Relaxed structures from a DFT study of Cl substituting for Al at the coincidence interface of NiAl(110) with Ru(0001)

They can include metastable forms and reference structures, such as a clean host or a free molecule. Learned potentials proposed many of the starting structures, and made any amorphous part.

A periodic cell (Al55ClNi56Ru60), relaxed in r2SCAN with the first 31 atoms held:
172
Lattice="0 8.0993 0 -11.4542 -4.0497 0 -1.27 0 22.9982" pbc="T T T"
Ru -9.828 -2.694 18.972
Ru -12.131 -1.323 18.952
Ru -7.493 -1.332 18.971
Ru -9.79 0.001 18.965
Ru -5.289 0.001 19.039
Ru -12.131 1.324 18.952
Ru -7.493 1.334 18.971
Ru -2.93 1.272 18.964
Ru -9.828 2.695 18.972
Ru -5.188 2.766 18.962
Ru -12.036 4.05 19.011
Ru -7.566 4.05 18.987
Ru -5.188 5.334 18.962
Ru -2.93 6.829 18.964
Ru -2.924 4.05 19.089
Al -11.429 -2.161 21.174
Al -8.602 -2.043 21.175
Ni -7.287 0.001 21.225
Ni -4.118 0.001 21.246
Ni -1.669 0.001 21.24
Al -5.777 1.871 21.181
Al -8.602 2.044 21.175
Al -11.429 2.162 21.174
Al -2.874 2.252 21.186
Ni -9.928 4.05 21.223
Ni -4.55 4.05 21.21
Ni -1.196 4.05 21.193
Al -2.874 5.849 21.186
Al -5.777 6.229 21.181
Ni -10.062 0.001 21.402
Ni -7.091 4.05 21.38
Ni -8.781 -2.077 0.233
Ni -5.9 -2.037 0.233
Al -4.458 -0.027 0.213
Ni -8.786 2.016 0.231
Ni -5.908 1.976 0.233
Ni -3.037 2.004 0.202
Ni -0.197 2.007 0.201
Al -10.236 4.022 0.199
Al -1.618 4.024 0.213
Ni -3.049 6.035 0.204
Ni -0.184 6.033 0.202
Al -10.221 -0.038 0.296
Al -7.341 -0.035 0.275
Al -1.621 -0.041 0.3
Al -7.334 4.017 0.258
Al -4.465 4.01 0.309
Ni -8.799 3.978 2.246
Al -10.228 -2.102 2.259
Al -7.353 -2.096 2.266
Ni -8.791 -0.076 2.279
Ni -5.907 -0.07 2.253
Ni -3.064 -0.075 2.276
Al -10.226 1.958 2.262
Al -7.358 1.955 2.264
Al -4.481 1.951 2.26
Al -1.629 1.953 2.259
Ni -5.924 3.974 2.28
Ni -3.044 3.977 2.274
Ni -0.212 3.975 2.268
Al -4.487 6.007 2.264
Al -1.627 6.003 2.257
Ni -0.192 8.023 2.275
Ni -11.666 -2.127 4.291
Ni -8.798 -2.121 4.288
Al -10.236 -0.103 4.287
Al -7.351 -0.101 4.281
Al -4.507 -0.102 4.292
Al -1.637 -0.102 4.295
Ni -11.663 1.923 4.293
Ni -8.802 1.916 4.288
Ni -5.93 1.931 4.281
Ni -3.07 1.92 4.292
Al -10.228 3.947 4.291
Al -7.378 3.949 4.286
Al -4.497 3.948 4.289
Al -1.645 3.947 4.287
Ni -5.933 5.967 4.291
Ni -3.071 5.976 4.288
Al -10.242 -2.172 6.31
Al -7.378 -2.159 6.315
Ni -11.695 -0.137 6.285
Ni -8.788 -0.13 6.281
Ni -5.944 -0.131 6.331
Ni -3.091 -0.131 6.312
Al -10.246 1.894 6.324
Al -7.366 1.894 6.3
Al -4.518 1.89 6.314
Al -1.653 1.889 6.323
Ni -11.664 3.924 6.326
Ni -8.817 3.924 6.32
Ni -5.945 3.921 6.299
Ni -3.08 3.918 6.314
Al -4.509 5.944 6.315
Al -1.658 5.943 6.314
Al -10.248 -0.223 8.207
Al -7.388 -0.177 8.345
Al -1.654 -0.164 8.305
Ni -11.751 1.846 8.316
Ni -8.748 1.864 8.277
Al -7.393 3.883 8.31
Al -4.528 3.881 8.309
Al -1.685 3.876 8.35
Ni -5.943 5.919 8.34
Ni -11.694 -2.207 8.373
Ni -8.813 -2.217 8.365
Al -4.511 -0.168 8.36
Ni -5.957 1.832 8.362
Ni -3.113 1.864 8.353
Al -10.255 3.883 8.392
Ni -3.099 5.893 8.371
Ni -11.567 -0.278 10.242
Ni -8.921 -0.312 10.227
Ni -5.975 3.793 10.21
Ni -2.995 -0.223 10.286
Al -10.253 -2.397 10.431
Al -7.326 -2.143 10.403
Ni -5.958 -0.145 10.357
Cl -10.338 1.602 10.355
Al -7.395 1.766 10.449
Al -4.524 1.778 10.425
Al -1.745 2.019 10.38
Ni -8.627 3.921 10.404
Ni -3.284 3.902 10.385
Ni -11.955 3.957 10.43
Al -1.763 5.744 10.44
Al -4.613 5.944 10.415
Ru -1.38 4.053 12.534
Ru -10.532 -1.26 12.628
Ru -5.94 -1.34 12.632
Ru -8.176 0.028 12.603
Ru -3.698 0.043 12.626
Ru -5.932 1.363 12.614
Ru -3.621 2.712 12.637
Ru -10.482 4.077 12.592
Ru -5.93 4.108 12.637
Ru -8.268 5.387 12.638
Ru -3.597 5.406 12.629
Ru -1.346 6.811 12.639
Ru -1.33 1.309 12.67
Ru -10.513 1.379 12.689
Ru -8.237 2.765 12.667
Ru -9.794 -2.671 14.74
Ru -12.071 -1.335 14.718
Ru -7.491 -1.333 14.74
Ru -9.757 0.013 14.722
Ru -5.216 0.015 14.745
Ru -12.085 1.357 14.712
Ru -2.906 1.357 14.727
Ru -9.776 2.719 14.75
Ru -5.197 2.728 14.721
Ru -7.481 4.077 14.727
Ru -5.181 5.411 14.743
Ru -2.909 6.775 14.727
Ru -7.482 1.371 14.757
Ru -12.056 4.053 14.794
Ru -2.911 4.062 14.765
Ru -3.698 0.007 16.839
Ru -10.526 4.059 16.85
Ru -1.386 4.058 16.814
Ru -10.548 -1.327 16.88
Ru -5.956 -1.347 16.864
Ru -8.251 0.009 16.873
Ru -10.553 1.345 16.878
Ru -1.38 1.35 16.887
Ru -5.952 1.365 16.864
Ru -8.255 2.711 16.871
Ru -3.662 2.706 16.876
Ru -5.982 4.059 16.885
Ru -8.259 5.408 16.866
Ru -3.659 5.408 16.879
Ru -1.381 6.758 16.883

A periodic cell (Al55ClNi56Ru60), relaxed in r2SCAN with the first 31 atoms held:
172
Lattice="0 8.0993 0 -11.4542 -4.0497 0 -1.27 0 22.9982" pbc="T T T"
Ru -9.828 -2.694 18.972
Ru -12.131 -1.323 18.952
Ru -7.493 -1.332 18.971
Ru -9.79 0.001 18.965
Ru -5.289 0.001 19.039
Ru -12.131 1.324 18.952
Ru -7.493 1.334 18.971
Ru -2.93 1.272 18.964
Ru -9.828 2.695 18.972
Ru -5.188 2.766 18.962
Ru -12.036 4.05 19.011
Ru -7.566 4.05 18.987
Ru -5.188 5.334 18.962
Ru -2.93 6.829 18.964
Ru -2.924 4.05 19.089
Al -11.429 -2.161 21.174
Al -8.602 -2.043 21.175
Ni -7.287 0.001 21.225
Ni -4.118 0.001 21.246
Ni -1.669 0.001 21.24
Al -5.777 1.871 21.181
Al -8.602 2.044 21.175
Al -11.429 2.162 21.174
Al -2.874 2.252 21.186
Ni -9.928 4.05 21.223
Ni -4.55 4.05 21.21
Ni -1.196 4.05 21.193
Al -2.874 5.849 21.186
Al -5.777 6.229 21.181
Ni -10.062 0.001 21.402
Ni -7.091 4.05 21.38
Ni -8.774 -2.08 0.232
Ni -5.892 -2.039 0.233
Al -4.451 -0.029 0.214
Ni -8.779 2.014 0.232
Ni -5.899 1.973 0.234
Ni -3.029 2.002 0.203
Ni -0.191 2.004 0.203
Al -10.229 4.02 0.199
Al -1.61 4.022 0.214
Ni -3.042 6.033 0.203
Ni -0.176 6.031 0.2
Al -10.215 -0.042 0.297
Al -7.334 -0.038 0.275
Al -1.614 -0.043 0.3
Al -7.326 4.014 0.258
Al -4.457 4.007 0.309
Ni -8.785 3.973 2.245
Al -10.214 -2.106 2.261
Al -7.339 -2.101 2.265
Ni -8.777 -0.081 2.28
Ni -5.893 -0.076 2.255
Ni -3.05 -0.08 2.277
Al -7.343 1.95 2.265
Al -4.466 1.946 2.262
Al -1.614 1.948 2.263
Al -10.211 1.953 2.262
Ni -5.908 3.968 2.28
Ni -3.028 3.971 2.277
Ni -0.199 3.973 2.273
Al -4.472 6.001 2.263
Al -1.614 5.998 2.255
Ni -0.178 8.019 2.273
Ni -11.645 -2.136 4.298
Ni -8.778 -2.13 4.289
Al -10.216 -0.111 4.289
Al -7.332 -0.109 4.283
Al -4.486 -0.109 4.294
Al -1.619 -0.11 4.294
Ni -11.645 1.914 4.287
Ni -8.779 1.91 4.287
Ni -5.908 1.921 4.286
Ni -3.05 1.913 4.298
Al -10.208 3.939 4.29
Al -7.353 3.941 4.282
Al -4.476 3.94 4.291
Al -1.622 3.938 4.296
Ni -5.91 5.962 4.29
Ni -3.051 5.965 4.286
Al -10.213 -2.178 6.315
Al -7.349 -2.169 6.312
Ni -11.657 -0.155 6.304
Ni -8.766 -0.142 6.286
Ni -5.917 -0.139 6.336
Ni -3.065 -0.139 6.312
Al -10.218 1.88 6.313
Al -7.34 1.879 6.303
Al -4.489 1.878 6.323
Al -1.625 1.88 6.329
Ni -11.645 3.905 6.319
Ni -8.778 3.91 6.309
Ni -5.918 3.909 6.3
Ni -3.056 3.905 6.321
Al -4.481 5.934 6.316
Al -1.635 5.928 6.311
Al -10.184 -0.22 8.256
Al -7.37 -0.19 8.35
Al -1.629 -0.169 8.305
Ni -11.705 1.818 8.286
Ni -8.738 1.855 8.275
Al -10.212 3.895 8.341
Al -7.353 3.857 8.313
Al -4.505 3.866 8.314
Ni -5.913 5.908 8.334
Ni -11.658 -2.208 8.38
Ni -8.767 -2.243 8.359
Al -4.474 -0.182 8.367
Ni -5.927 1.807 8.366
Ni -3.07 1.861 8.368
Al -1.644 3.87 8.363
Ni -3.064 5.878 8.374
Ni -5.944 3.709 10.232
Ni -8.839 -0.396 10.279
Ni -11.465 -0.206 10.29
Ni -2.945 -0.239 10.302
Al -10.221 -2.392 10.424
Al -7.264 -2.221 10.397
Ni -5.95 -0.173 10.352
Al -7.434 1.716 10.44
Al -4.485 1.727 10.427
Cl -10.564 1.946 10.364
Al -1.671 2.049 10.385
Ni -8.611 3.897 10.389
Ni -3.279 3.872 10.389
Ni -11.911 3.953 10.444
Al -4.59 5.929 10.411
Al -1.783 5.715 10.458
Ru -1.394 4.047 12.527
Ru -10.548 -1.256 12.619
Ru -5.953 -1.339 12.631
Ru -8.197 0.049 12.603
Ru -3.714 0.045 12.624
Ru -5.944 1.375 12.602
Ru -3.64 2.713 12.64
Ru -10.492 4.089 12.62
Ru -5.95 4.123 12.64
Ru -8.282 5.405 12.626
Ru -3.613 5.404 12.635
Ru -1.353 1.302 12.673
Ru -10.533 1.371 12.667
Ru -8.244 2.766 12.664
Ru -1.375 6.813 12.656
Ru -9.802 -2.669 14.739
Ru -12.08 -1.336 14.717
Ru -7.499 -1.326 14.738
Ru -9.767 0.015 14.715
Ru -5.226 0.02 14.743
Ru -12.089 1.354 14.71
Ru -2.918 1.358 14.728
Ru -9.786 2.714 14.746
Ru -5.208 2.733 14.719
Ru -7.494 4.082 14.724
Ru -5.192 5.417 14.746
Ru -2.92 6.776 14.73
Ru -7.489 1.374 14.757
Ru -12.063 4.054 14.797
Ru -2.918 4.06 14.766
Ru -3.704 0.009 16.84
Ru -1.39 4.058 16.814
Ru -10.553 -1.327 16.88
Ru -5.962 -1.344 16.864
Ru -8.255 0.011 16.874
Ru -10.557 1.343 16.876
Ru -5.957 1.367 16.863
Ru -1.384 1.351 16.887
Ru -8.26 2.713 16.87
Ru -3.668 2.706 16.877
Ru -10.53 4.059 16.852
Ru -5.988 4.061 16.884
Ru -8.264 5.41 16.865
Ru -3.664 5.409 16.878
Ru -1.384 6.757 16.885

A slab (Al55ClNi56Ru60), relaxed in r2SCAN with the first 31 atoms held:
172
Lattice="0 8.0993 0 -11.4542 -4.0497 0 0 0 33.82" pbc="T T F"
Ru -9.828 -2.691 12.832
Ru -7.493 -1.33 12.831
Ru -9.79 0.003 12.825
Ru -7.493 1.337 12.831
Ru -2.93 1.274 12.824
Ru -9.828 2.698 12.832
Ru -0.677 2.729 12.812
Ru -5.188 2.769 12.822
Ru -7.566 4.053 12.847
Ru -5.188 5.337 12.822
Ru -0.677 5.376 12.812
Ru -2.93 6.832 12.824
Ru -5.289 0.003 12.898
Ru -0.582 0.003 12.871
Ru -2.924 4.053 12.949
Al -11.429 -2.158 15.034
Al -8.602 -2.04 15.035
Al -5.777 -1.868 15.041
Al -5.777 1.874 15.041
Al -8.602 2.047 15.035
Al -11.429 2.165 15.034
Al -2.874 2.255 15.046
Al -2.874 5.851 15.046
Ni -7.287 0.003 15.085
Ni -4.118 0.003 15.106
Ni -1.669 0.003 15.1
Ni -9.928 4.053 15.083
Ni -4.55 4.053 15.07
Ni -1.196 4.053 15.053
Ni -7.091 4.053 15.24
Ni -10.062 0.003 15.262
Ru -8.252 -2.699 6.513
Ru -5.961 -1.35 6.514
Ru -10.544 -1.343 6.512
Ru -8.248 0.006 6.511
Ru -3.679 0.006 6.516
Ru -10.544 1.35 6.513
Ru -5.961 1.357 6.515
Ru -1.382 1.355 6.516
Ru -8.252 2.706 6.512
Ru -3.672 2.697 6.515
Ru -10.537 4.055 6.505
Ru -5.963 4.056 6.519
Ru -1.384 4.055 6.509
Ru -3.672 5.409 6.515
Ru -1.382 6.751 6.516
Ru -9.795 -2.693 8.586
Ru -7.506 -1.347 8.592
Ru -9.793 0.003 8.575
Ru -5.219 0.003 8.58
Ru -0.631 0.003 8.587
Ru -7.505 1.353 8.593
Ru -2.922 1.353 8.586
Ru -9.795 2.699 8.586
Ru -5.214 2.706 8.592
Ru -0.631 2.7 8.581
Ru -7.505 4.052 8.574
Ru -2.928 4.052 8.588
Ru -5.214 5.4 8.594
Ru -0.631 5.406 8.581
Ru -2.923 6.752 8.584
Ru -8.268 -2.701 10.733
Ru -10.56 -1.337 10.742
Ru -5.967 -1.349 10.73
Ru -8.263 0.003 10.732
Ru -3.708 0.003 10.7
Ru -10.56 1.343 10.741
Ru -1.39 1.345 10.745
Ru -5.967 1.355 10.729
Ru -8.268 2.706 10.734
Ru -3.672 2.701 10.743
Ru -10.546 4.053 10.7
Ru -5.995 4.053 10.741
Ru -1.402 4.053 10.681
Ru -3.672 5.404 10.742
Ru -1.39 6.759 10.746
Ni -10.041 -2.043 17.093
Ni -7.16 -1.999 17.097
Al -8.601 0.005 17.137
Al -5.717 0.005 17.073
Al -0.038 0.005 17.057
Ni -7.16 2.01 17.095
Ni -4.3 2.038 17.065
Ni -1.449 2.039 17.062
Ni -10.041 2.054 17.095
Al -8.59 4.056 17.12
Al -2.874 4.054 17.074
Ni -4.299 6.07 17.066
Ni -1.45 6.069 17.064
Al -2.879 0.005 17.156
Al -5.721 4.055 17.171
Al -0.026 4.055 17.157
Al -8.601 -2.018 19.13
Al -5.727 -2.015 19.129
Ni -10.041 0.007 19.139
Ni -7.153 0.008 19.116
Ni -4.308 0.008 19.13
Ni -1.441 0.008 19.121
Al -8.602 2.033 19.13
Al -5.726 2.03 19.128
Al -2.874 2.034 19.122
Al -0.022 2.029 19.123
Ni -10.047 4.058 19.105
Ni -7.166 4.057 19.143
Ni -4.286 4.059 19.139
Ni -1.459 4.06 19.136
Al -2.874 6.082 19.125
Al -0.021 6.086 19.124
Ni -10.045 -2.013 21.149
Al -8.593 0.008 21.144
Al -8.612 4.058 21.143
Ni -7.157 -2.022 21.156
Al -5.73 0.008 21.155
Al -2.873 0.008 21.157
Al -0.017 0.008 21.15
Ni -10.047 2.028 21.153
Ni -7.158 2.037 21.151
Ni -4.295 2.034 21.161
Ni -1.45 2.032 21.159
Al -5.722 4.058 21.16
Al -2.872 4.059 21.17
Al -0.026 4.058 21.159
Ni -4.297 6.085 21.165
Ni -1.448 6.086 21.162
Al -8.603 -2.014 23.148
Al -8.601 2.035 23.148
Al -5.718 -2.018 23.189
Ni -10.037 0.011 23.167
Ni -7.153 0.008 23.184
Ni -4.296 0 23.198
Ni -1.45 0.002 23.196
Al -5.725 2.033 23.175
Al -2.873 2.025 23.197
Al -0.022 2.032 23.175
Ni -10.048 4.059 23.182
Ni -7.169 4.06 23.165
Ni -4.284 4.052 23.216
Ni -1.461 4.053 23.217
Al -2.873 6.085 23.202
Al -0.03 6.082 23.188
Ni -10.019 -2.007 25.156
Ni -7.188 -2.007 25.157
Al -11.443 0.016 25.178
Al -8.602 0.017 25.177
Al -5.74 0.014 25.207
Al -0.008 0.013 25.206
Ni -10.014 2.043 25.156
Ni -7.184 2.043 25.155
Ni -4.295 2.034 25.214
Ni -1.453 2.034 25.212
Al -8.601 4.067 25.177
Al -5.759 4.065 25.175
Ni -4.296 6.084 25.238
Ni -1.451 6.084 25.239
Al -2.874 -0.001 25.252
Al -2.874 4.098 25.27
Ni -10.004 0.036 27.105
Ni -7.215 0.029 27.108
Ni -4.42 0.047 27.149
Ni -1.325 0.05 27.149
Ni -4.438 4.047 27.098
Ni -1.313 4.048 27.099
Ni -9.99 4.079 27.106
Ni -7.195 4.084 27.104
Al -11.409 -1.986 27.272
Al -8.602 -1.994 27.298
Al -5.776 -1.994 27.273
Al -11.426 2.056 27.272
Al -8.601 2.056 27.3
Al -5.794 2.06 27.27
Al -2.873 2.152 27.293
Cl -2.877 0.404 28.887

A slab (Al55ClNi56Ru60), relaxed in r2SCAN with the first 31 atoms held:
172
Lattice="0 8.0993 0 -11.4542 -4.0497 0 0 0 33.82" pbc="T T F"
Ru -9.828 -2.691 12.832
Ru -7.493 -1.33 12.831
Ru -9.79 0.003 12.825
Ru -7.493 1.337 12.831
Ru -2.93 1.274 12.824
Ru -9.828 2.698 12.832
Ru -0.677 2.729 12.812
Ru -5.188 2.769 12.822
Ru -7.566 4.053 12.847
Ru -5.188 5.337 12.822
Ru -0.677 5.376 12.812
Ru -2.93 6.832 12.824
Ru -5.289 0.003 12.898
Ru -0.582 0.003 12.871
Ru -2.924 4.053 12.949
Al -11.429 -2.158 15.034
Al -8.602 -2.04 15.035
Al -5.777 -1.868 15.041
Al -5.777 1.874 15.041
Al -8.602 2.047 15.035
Al -11.429 2.165 15.034
Al -2.874 2.255 15.046
Al -2.874 5.851 15.046
Ni -7.287 0.003 15.085
Ni -4.118 0.003 15.106
Ni -1.669 0.003 15.1
Ni -9.928 4.053 15.083
Ni -4.55 4.053 15.07
Ni -1.196 4.053 15.053
Ni -7.091 4.053 15.24
Ni -10.062 0.003 15.262
Ru -8.252 -2.699 6.513
Ru -5.961 -1.35 6.513
Ru -10.544 -1.343 6.512
Ru -8.248 0.006 6.511
Ru -3.679 0.006 6.515
Ru -10.544 1.35 6.513
Ru -5.961 1.357 6.514
Ru -1.382 1.356 6.516
Ru -8.252 2.706 6.512
Ru -3.671 2.698 6.515
Ru -10.537 4.055 6.505
Ru -5.963 4.056 6.519
Ru -1.384 4.055 6.509
Ru -3.672 5.41 6.515
Ru -1.382 6.751 6.515
Ru -9.795 -2.693 8.586
Ru -7.506 -1.347 8.592
Ru -9.792 0.003 8.574
Ru -5.219 0.003 8.579
Ru -0.631 0.003 8.587
Ru -7.505 1.354 8.593
Ru -2.922 1.354 8.585
Ru -9.795 2.699 8.586
Ru -5.213 2.706 8.592
Ru -0.631 2.7 8.581
Ru -7.505 4.052 8.574
Ru -2.928 4.053 8.588
Ru -5.214 5.4 8.594
Ru -0.631 5.406 8.581
Ru -2.923 6.753 8.584
Ru -8.268 -2.701 10.733
Ru -10.56 -1.337 10.742
Ru -5.967 -1.349 10.73
Ru -8.263 0.003 10.732
Ru -3.708 0.003 10.7
Ru -10.56 1.343 10.742
Ru -1.39 1.346 10.745
Ru -5.967 1.355 10.729
Ru -8.268 2.707 10.734
Ru -3.672 2.702 10.743
Ru -10.546 4.053 10.699
Ru -5.995 4.053 10.741
Ru -1.402 4.053 10.68
Ru -3.672 5.404 10.742
Ru -1.39 6.76 10.745
Ni -10.041 -2.044 17.093
Ni -7.16 -2.003 17.095
Al -8.6 0.003 17.135
Al -5.717 0.004 17.074
Al -0.037 0.004 17.056
Ni -7.161 2.006 17.094
Ni -4.302 2.039 17.066
Ni -1.447 2.04 17.066
Ni -10.039 2.053 17.092
Al -8.589 4.054 17.117
Al -2.874 4.054 17.076
Ni -4.3 6.07 17.069
Ni -1.45 6.07 17.064
Al -2.881 0.006 17.159
Al -5.724 4.054 17.17
Al -0.024 4.056 17.157
Al -8.601 -2.018 19.131
Al -5.733 -2.015 19.13
Ni -10.034 0.006 19.141
Ni -7.158 0.006 19.117
Ni -4.314 0.007 19.135
Ni -1.434 0.008 19.12
Al -8.6 2.033 19.128
Al -5.735 2.029 19.128
Al -2.873 2.033 19.123
Al -0.013 2.028 19.126
Ni -10.04 4.058 19.102
Ni -7.172 4.06 19.144
Ni -4.293 4.055 19.138
Ni -1.454 4.058 19.134
Al -2.876 6.08 19.124
Al -0.013 6.085 19.123
Al -2.876 0.007 21.148
Al 0.001 0.008 21.146
Ni -1.44 6.083 21.147
Ni -10.026 -2.012 21.163
Ni -7.172 -2.009 21.161
Al -8.595 0.009 21.157
Al -5.745 0.008 21.157
Ni -10.025 2.029 21.155
Ni -7.172 2.041 21.162
Ni -4.312 2.03 21.152
Ni -1.435 2.029 21.154
Al -8.605 4.06 21.154
Al -5.742 4.06 21.16
Al -2.873 4.057 21.156
Al -0.009 4.056 21.157
Ni -4.313 6.083 21.165
Al -11.446 -2.017 23.186
Al -8.599 -2.021 23.203
Al -5.752 -2.022 23.192
Ni -10.015 0.002 23.199
Ni -7.178 -0.004 23.2
Ni -4.323 0.006 23.19
Ni -1.43 0.008 23.162
Al -8.597 2.025 23.191
Al -5.745 2.027 23.177
Al -2.872 2.032 23.154
Ni -7.184 4.045 23.199
Ni -10.016 4.057 23.193
Ni -4.312 4.061 23.181
Ni -1.441 4.054 23.185
Al -2.875 6.085 23.167
Al -0.01 6.081 23.158
Ni -10.023 -2.012 25.238
Ni -7.162 -2.033 25.227
Al -5.742 0.001 25.222
Al -2.852 0.013 25.161
Al -0.018 0.014 25.177
Ni -10.048 2.031 25.157
Ni -7.17 1.986 25.21
Ni -4.283 2.034 25.16
Ni -1.453 2.044 25.168
Al -5.728 4.047 25.183
Al -2.874 4.07 25.189
Al -0.02 4.062 25.185
Ni -4.307 6.101 25.199
Ni -1.441 6.089 25.174
Al -8.602 -0.02 25.264
Al -8.601 4.074 25.253
Ni -4.213 0.037 27.066
Ni -1.45 0.034 27.103
Ni -10.143 0.071 27.097
Ni -7.069 4.006 27.087
Ni -10.145 4.062 27.093
Ni -4.281 4.092 27.111
Ni -1.458 4.082 27.113
Ni -7.128 0.163 27.178
Al -5.727 -2.024 27.312
Al -8.648 2.091 27.256
Al -5.673 2.08 27.274
Al -2.861 2.066 27.306
Al -0.033 2.059 27.283
Al -2.858 6.103 27.313
Al -0.031 6.111 27.308
Cl -6.976 -1.152 29.009

A slab (Al55ClNi56Ru60), relaxed in r2SCAN with the first 31 atoms held:
172
Lattice="0 8.0993 0 -11.4542 -4.0497 0 0 0 33.82" pbc="T T F"
Ru -9.828 -2.691 12.832
Ru -7.493 -1.33 12.831
Ru -9.79 0.003 12.825
Ru -7.493 1.337 12.831
Ru -2.93 1.274 12.824
Ru -9.828 2.698 12.832
Ru -0.677 2.729 12.812
Ru -5.188 2.769 12.822
Ru -7.566 4.053 12.847
Ru -5.188 5.337 12.822
Ru -0.677 5.376 12.812
Ru -2.93 6.832 12.824
Ru -5.289 0.003 12.898
Ru -0.582 0.003 12.871
Ru -2.924 4.053 12.949
Al -11.429 -2.158 15.034
Al -8.602 -2.04 15.035
Al -5.777 -1.868 15.041
Al -5.777 1.874 15.041
Al -8.602 2.047 15.035
Al -11.429 2.165 15.034
Al -2.874 2.255 15.046
Al -2.874 5.851 15.046
Ni -7.287 0.003 15.085
Ni -4.118 0.003 15.106
Ni -1.669 0.003 15.1
Ni -9.928 4.053 15.083
Ni -4.55 4.053 15.07
Ni -1.196 4.053 15.053
Ni -7.091 4.053 15.24
Ni -10.062 0.003 15.262
Cl -2.152 5.408 4.561
Ru -8.256 -2.703 6.513
Ru -10.535 -1.351 6.518
Ru -5.97 -1.347 6.519
Ru -8.248 -0.001 6.511
Ru -3.7 0.033 6.522
Ru -10.512 1.346 6.518
Ru -5.973 1.352 6.518
Ru -1.386 1.351 6.519
Ru -8.254 2.706 6.511
Ru -3.693 2.665 6.52
Ru -5.972 4.044 6.524
Ru -1.379 4.039 6.489
Ru -10.527 4.056 6.51
Ru -3.687 5.408 6.498
Ru -1.38 6.758 6.497
Ru -9.795 -2.696 8.582
Ru -7.505 -1.347 8.593
Ru -9.796 0.002 8.574
Ru -5.222 -0.002 8.582
Ru -0.631 0.011 8.581
Ru -7.51 1.351 8.6
Ru -2.923 1.351 8.584
Ru -9.8 2.695 8.586
Ru -5.216 2.705 8.594
Ru -0.633 2.688 8.575
Ru -7.504 4.047 8.574
Ru -2.932 4.047 8.587
Ru -5.226 5.398 8.593
Ru -0.627 5.402 8.58
Ru -2.926 6.756 8.582
Ru -8.268 -2.702 10.735
Ru -5.966 -1.351 10.733
Ru -10.562 -1.339 10.744
Ru -8.266 0 10.737
Ru -3.707 0.001 10.698
Ru -10.562 1.341 10.739
Ru -5.968 1.353 10.732
Ru -8.271 2.706 10.737
Ru -3.672 2.701 10.741
Ru -1.4 4.048 10.675
Ru -10.548 4.05 10.701
Ru -5.994 4.052 10.744
Ru -3.676 5.404 10.733
Ru -1.389 6.761 10.739
Ru -1.391 1.343 10.75
Ni -10.041 -2.046 17.092
Ni -7.159 -2.003 17.099
Al -8.601 0.002 17.136
Al -5.716 0.003 17.073
Al -0.039 0.003 17.057
Ni -7.161 2.008 17.094
Ni -4.3 2.036 17.063
Ni -1.45 2.037 17.061
Ni -10.042 2.051 17.098
Al -8.59 4.052 17.119
Al -2.874 4.052 17.074
Ni -4.301 6.067 17.066
Ni -1.449 6.067 17.064
Al -2.88 0.002 17.157
Al -5.722 4.052 17.171
Al -0.027 4.052 17.156
Al -8.601 -2.024 19.129
Al -5.727 -2.021 19.132
Ni -10.041 0.001 19.139
Ni -7.154 0.002 19.113
Ni -4.31 0 19.132
Ni -1.44 -0.001 19.123
Al -8.603 2.027 19.129
Al -5.728 2.024 19.126
Al -2.874 2.027 19.12
Al -0.022 2.023 19.121
Ni -10.047 4.052 19.101
Ni -7.168 4.051 19.143
Ni -4.287 4.052 19.136
Ni -1.46 4.052 19.133
Al -2.875 6.075 19.127
Al -0.022 6.079 19.128
Ni -10.04 -2.021 21.145
Al -8.598 0.001 21.148
Ni -7.166 2.029 21.148
Al -8.61 4.051 21.146
Ni -7.165 -2.027 21.157
Al -5.734 0 21.156
Al -2.874 0 21.154
Al -0.014 0 21.151
Ni -10.042 2.022 21.155
Ni -4.299 2.025 21.156
Ni -1.448 2.024 21.154
Al -5.729 4.052 21.158
Al -2.873 4.052 21.164
Al -0.021 4.052 21.156
Ni -4.3 6.076 21.174
Ni -1.447 6.078 21.17
Al -8.606 -2.024 23.161
Ni -10.039 0.004 23.184
Ni -7.166 -0.002 23.181
Ni -4.295 -0.003 23.197
Ni -1.454 -0.002 23.196
Al -8.6 2.025 23.161
Al -5.738 2.026 23.161
Al -2.874 2.025 23.181
Al -0.013 2.025 23.161
Ni -10.038 4.048 23.178
Ni -7.169 4.053 23.181
Ni -4.292 4.054 23.201
Ni -1.455 4.054 23.202
Al -5.723 6.075 23.191
Al -2.874 6.076 23.206
Al -0.028 6.076 23.19
Ni -10.037 -2.023 25.172
Ni -7.181 -2.025 25.168
Al -8.602 0.001 25.193
Al -5.746 0 25.19
Al -0.004 0 25.188
Ni -10.025 2.025 25.169
Ni -7.168 2.026 25.172
Ni -4.314 2.026 25.157
Ni -1.436 2.026 25.159
Al -8.603 4.05 25.193
Al -5.747 4.051 25.188
Al -0.004 4.051 25.192
Ni -4.291 6.075 25.241
Ni -1.458 6.075 25.24
Al -2.875 -0.01 25.257
Al -2.875 4.061 25.263
Ni -10.019 0.001 27.113
Ni -7.186 -0.001 27.111
Ni -4.404 0.032 27.102
Ni -1.344 0.033 27.101
Ni -10.022 4.05 27.11
Ni -4.411 4.017 27.103
Ni -1.344 4.018 27.106
Ni -7.183 4.05 27.111
Al -8.606 -2.025 27.295
Al -5.759 -2.024 27.287
Al -11.445 2.025 27.287
Al -8.599 2.026 27.295
Al -5.751 2.023 27.307
Al -2.876 2.026 27.258
Al 0.001 2.026 27.308
